Relaxed point defects in PCu3S4 (I-42m)

Each is one defect in a periodic cell, named by the atoms that it adds and removes. Nearby atoms may have rearranged, and its site needn't be the most stable one. Unless it was free, the lattice is the bulk crystal's, which may come from another functional.

One interstitial H atom (Cu18HP6S24, charge +1), loosely relaxed in r2SCAN:
49
Lattice="2.5946 -7.7837 -5.1003 2.5946 7.7837 -5.1003 7.7837 -2.5946 5.1003" pbc="T T T"
Cu 5.181 -2.652 -7.588
Cu 7.779 -0.019 -7.634
Cu 5.12 2.637 -7.596
S 3.716 -3.833 -6.338
S 6.576 -1.401 -6.295
S 3.768 1.381 -6.28
Cu 5.573 -4.77 -5.511
P 7.83 -2.543 -5.071
Cu 5.213 0.003 -5.068
P 7.75 2.596 -5.091
Cu 5.154 5.164 -5.121
H 4.281 -6.003 -4.716
S 11.716 -3.853 -3.856
S 3.789 -1.395 -3.871
S 9.01 -1.343 -3.85
S 6.553 1.42 -3.853
S 3.779 3.803 -3.877
S 6.629 -3.713 -3.837
S 3.61 -6.716 -3.726
Cu 2.533 -0.034 -2.576
Cu 10.308 2.57 -2.575
Cu 7.719 5.197 -2.59
Cu 7.766 -5.171 -2.513
Cu 5.174 -2.564 -2.527
Cu 10.364 -2.592 -2.536
Cu 7.764 0.018 -2.54
Cu 5.145 2.637 -2.497
S 9.117 -9.202 -1.219
S 6.351 -6.372 -1.223
S 3.981 -3.986 -1.227
S 9.177 -3.993 -1.199
S 1.141 -1.228 -1.237
S 6.361 -1.167 -1.203
S 3.936 1.168 -1.25
S 9.157 1.19 -1.199
S 6.386 4.009 -1.193
P 10.236 5.071 -0.069
Cu 7.752 -7.746 0.001
P 10.36 -5.18 0.025
Cu 7.748 -2.6 -0.001
P 5.159 0.003 0.01
P 10.352 -0.004 0.016
Cu 7.737 2.55 0.008
S 9.149 -6.386 1.221
S 6.358 -3.974 1.216
S 3.929 -1.202 1.191
S 9.138 -1.208 1.214
S 6.329 1.212 1.241
Cu 7.707 -0.038 2.511

One interstitial H atom (Cu18HP6S24, charge -1), loosely relaxed in r2SCAN:
49
Lattice="2.5946 -7.7837 -5.1003 2.5946 7.7837 -5.1003 7.7837 -2.5946 5.1003" pbc="T T T"
Cu 5.248 -2.58 -7.556
S 3.825 -3.782 -6.281
S 6.659 -1.365 -6.303
S 3.807 1.443 -6.292
P 2.615 -2.595 -5.091
P 7.812 -2.581 -5.079
Cu 5.23 0.01 -5.102
P 2.62 2.637 -5.077
Cu 5.134 -5.288 -5.029
S 3.688 -6.68 -3.979
S 6.583 -3.799 -3.897
S 3.818 -1.363 -3.886
S 6.6 1.418 -3.878
S 8.992 -1.365 -3.837
S 3.827 3.832 -3.84
S 11.713 -3.835 -3.682
Cu 5.124 -7.702 -2.637
Cu 2.654 -5.264 -2.608
Cu 5.199 -2.586 -2.569
Cu 2.636 0.059 -2.557
Cu 7.774 -5.16 -2.522
Cu 10.342 -2.542 -2.465
Cu 7.792 0.039 -2.514
Cu 5.249 2.637 -2.529
S 9.125 -9.055 -1.266
S 1.334 -1.246 -1.278
S 6.372 -6.386 -1.225
S 4.003 -4.01 -1.238
S 9.169 -3.987 -1.176
S 6.399 -1.195 -1.208
S 4.034 1.234 -1.217
S 9.206 1.243 -1.192
S 6.436 4.029 -1.184
H 9.246 4.044 -1.058
P 10.075 4.883 -0.256
Cu 7.749 -7.748 -0.002
P 5.21 -5.172 -0.003
Cu 2.634 -2.635 -0.019
Cu 7.805 -2.565 0.045
P 5.185 0.005 0.002
Cu 7.791 2.585 0.13
S 9.221 -6.419 1.194
S 6.405 -3.977 1.247
S 3.956 -1.17 1.181
S 9.191 -1.146 1.247
S 6.363 1.217 1.235
Cu 7.884 -5.205 2.494
Cu 5.186 -2.504 2.499
Cu 7.792 0.068 2.549

One interstitial H atom (Cu18HP6S24, atomic moments summing to 0.7 μB), loosely relaxed in r2SCAN:
49
Lattice="2.5946 -7.7837 -5.1003 2.5946 7.7837 -5.1003 7.7837 -2.5946 5.1003" pbc="T T T"
Cu 5.156 -2.549 -7.673
Cu 5.137 2.701 -7.505
Cu 8.361 -0.343 -7.163
S 3.767 -3.776 -6.356
S 6.586 -1.407 -6.321
S 3.756 1.391 -6.332
Cu 5.277 -5.087 -5.15
P 7.777 -2.602 -5.077
Cu 10.356 -0.055 -5.144
Cu 5.157 -0.011 -5.132
P 7.731 2.629 -5.068
Cu 5.035 5.185 -5.118
S 11.645 -3.906 -3.943
S 6.572 -3.751 -3.863
S 3.782 -1.398 -3.89
S 8.967 -1.38 -3.865
S 6.528 1.396 -3.898
S 3.728 3.783 -3.88
S 3.87 -6.143 -3.815
H 4.493 -7.231 -3.26
Cu 7.801 -5.108 -2.563
Cu 10.384 -2.609 -2.589
Cu 2.536 -0.045 -2.553
Cu 7.712 -0.002 -2.567
Cu 10.296 2.501 -2.644
Cu 5.116 2.592 -2.566
Cu 7.631 5.24 -2.558
Cu 5.169 -2.561 -2.536
S 9.125 -9.238 -1.264
S 1.105 -1.303 -1.331
S 6.451 -6.265 -1.155
S 9.18 -3.962 -1.198
S 6.354 -1.186 -1.194
S 3.94 1.18 -1.246
S 9.124 1.163 -1.233
S 6.33 3.959 -1.213
S 3.977 -3.905 -1.137
P 10.301 5.065 -0.054
P 10.361 -5.197 -0.009
Cu 7.729 -2.618 0.02
P 5.137 0.007 -0.004
P 10.322 -0.026 -0.009
Cu 7.683 2.493 -0.005
S 3.869 -1.207 1.144
S 9.165 -6.417 1.183
S 9.137 -1.221 1.217
S 6.317 -3.964 1.269
S 6.32 1.171 1.26
Cu 7.756 -0.035 2.562
